Relaxed structures: Pnna BiTaO4(010) on C2/c SnNb2O6(100)

1 cell of BiTaO4(010) on 1 of SnNb2O6(100), with [001] along [010]; the film is strained by −1.5% and −1.7% in the plane and +0.7% along its normal. The learned potential PET-MAD placed the film on the substrate, for up to three pairs of terminations. DFT then relaxed up to 6 Å on each side of the interface, with the rest of the substrate held and the rest of the film rigid, and the same atoms of each slab alone.

The interface (8 Bi, 12 Nb, 68 O, 6 Sn and 8 Ta atoms), relaxed in r2SCAN+rVV10:
102
Lattice="4.8764 0 0 0 5.5504 0 0 0 61.44" pbc="T T F"
Sn 1.002 0.714 6.567
O 1.975 4.568 7.34
O 2.613 1.699 7.461
O 4.797 0.149 8.418
O 0.109 2.809 8.51
Nb 3.534 1.459 9.013
Nb 1.266 4.153 8.976
O 2.186 0.389 9.903
O 2.714 3.182 9.875
O 4.595 1.603 10.937
O 0.252 4.394 10.877
Nb 1.17 0.624 11.78
Nb 3.706 3.399 11.78
O 2.236 2.053 12.237
O 2.641 4.829 12.237
O 0.387 0.192 13.436
O 4.489 2.967 13.436
Sn 3.736 1.088 14.673
Sn 1.141 3.863 14.673
O 0.387 1.984 15.909
O 4.489 4.759 15.909
O 2.236 0.122 17.108
O 2.641 2.897 17.108
Nb 1.17 1.551 17.566
Nb 3.706 4.326 17.566
O 4.569 0.594 18.416
O 0.307 3.369 18.416
O 2.131 1.731 19.469
O 2.745 4.506 19.469
Nb 3.608 0.774 20.319
Nb 1.268 3.55 20.319
O 4.674 2.203 20.776
O 0.203 4.978 20.776
O 2.825 0.342 21.975
O 2.051 3.117 21.975
Sn 1.298 1.238 23.212
Sn 3.579 4.013 23.212
O 2.825 2.134 24.448
O 2.051 4.909 24.448
O 4.674 0.272 25.647
O 0.203 3.047 25.647
Nb 3.61 1.701 26.105
Nb 1.27 4.474 26.105
O 2.129 0.745 26.95
O 2.741 3.517 26.962
O 4.57 1.881 28.002
O 0.317 4.648 28.012
Nb 1.172 0.922 28.848
Nb 3.707 3.703 28.864
O 2.231 2.346 29.333
O 2.667 5.154 29.325
O 0.384 0.5 30.499
O 4.46 3.254 30.512
Bi 3.707 1.296 31.83
Sn 1.117 4.074 31.83
O 0.378 2.265 32.918
O 4.439 5.039 32.903
O 2.64 1.01 34.051
O 2.202 3.769 34.124
Ta 1.203 2.082 34.727
Ta 3.641 4.849 34.714
O 0.148 0.659 35.396
O 4.697 3.434 35.394
O 1.981 2.451 36.518
O 2.854 5.248 36.5
Bi 3.561 1.567 37.64
Bi 1.297 4.342 37.645
O 2.018 0.662 38.808
O 2.838 3.438 38.81
O 4.837 2.201 39.928
O 0.024 4.976 39.928
Ta 1.212 0.967 40.603
Ta 3.647 3.741 40.6
O 2.501 2.165 41.279
O 2.359 4.94 41.277
O 0.399 0.68 42.397
O 4.459 3.451 42.398
Bi 3.737 1.591 43.561
Bi 1.119 4.362 43.566
O 0.402 2.49 44.73
O 4.458 5.269 44.732
O 2.467 0.96 45.85
O 2.387 3.738 45.847
Ta 1.209 2.189 46.525
Ta 3.649 4.965 46.522
O 4.807 0.981 47.201
O 0.047 3.753 47.199
O 2.024 2.482 48.318
O 2.836 5.253 48.321
Bi 3.561 1.567 49.482
Bi 1.297 4.342 49.486
O 1.986 0.683 50.631
O 2.934 3.513 50.555
O 0.254 2.622 51.689
O 4.642 5.396 51.755
Ta 1.232 1.166 52.415
Ta 3.733 3.842 52.367
O 2.716 2.179 52.897
O 2.14 4.848 52.985
O 4.44 3.849 54.181
O 0.649 0.966 54.272
Bi 1.284 4.664 54.894

The strained slab of Pnna BiTaO4(010) alone (8 Bi, 32 O and 8 Ta atoms), relaxed in r2SCAN+rVV10:
48
Lattice="4.8764 0 0 0 5.5504 0 0 0 35.84" pbc="T T F"
Bi 3.575 1.288 6.606
O 4.22 4.975 7.203
O 0.439 2.085 7.291
O 2.726 1.079 8.507
O 2.167 3.729 8.558
Ta 1.117 2.089 9.124
Ta 3.625 4.766 9.057
O 0.232 0.523 9.721
O 4.614 3.309 9.793
O 2.872 5.245 10.844
O 1.937 2.421 10.924
Bi 3.567 1.574 11.999
Bi 1.304 4.349 12.003
O 2.025 0.669 13.167
O 2.845 3.445 13.169
O 4.843 2.208 14.286
O 0.03 4.983 14.287
Ta 1.218 0.974 14.961
Ta 3.653 3.749 14.958
O 2.508 2.172 15.637
O 2.366 4.947 15.635
O 0.405 0.687 16.755
O 4.465 3.459 16.757
Bi 3.743 1.599 17.919
Bi 1.126 4.369 17.925
O 0.409 2.497 19.088
O 4.464 5.276 19.091
O 2.473 0.967 20.208
O 2.393 3.745 20.205
Ta 1.215 2.196 20.883
Ta 3.655 4.972 20.88
O 4.813 0.988 21.56
O 0.053 3.76 21.557
O 2.03 2.49 22.676
O 2.843 5.26 22.679
Bi 3.567 1.574 23.84
Bi 1.304 4.349 23.844
O 2.941 3.52 24.914
O 1.993 0.69 24.989
O 0.26 2.629 26.047
O 4.648 5.403 26.113
Ta 3.739 3.849 26.725
Ta 1.238 1.173 26.773
O 2.722 2.186 27.255
O 2.147 4.855 27.343
O 4.446 3.857 28.54
O 0.655 0.973 28.63
Bi 1.29 4.671 29.252
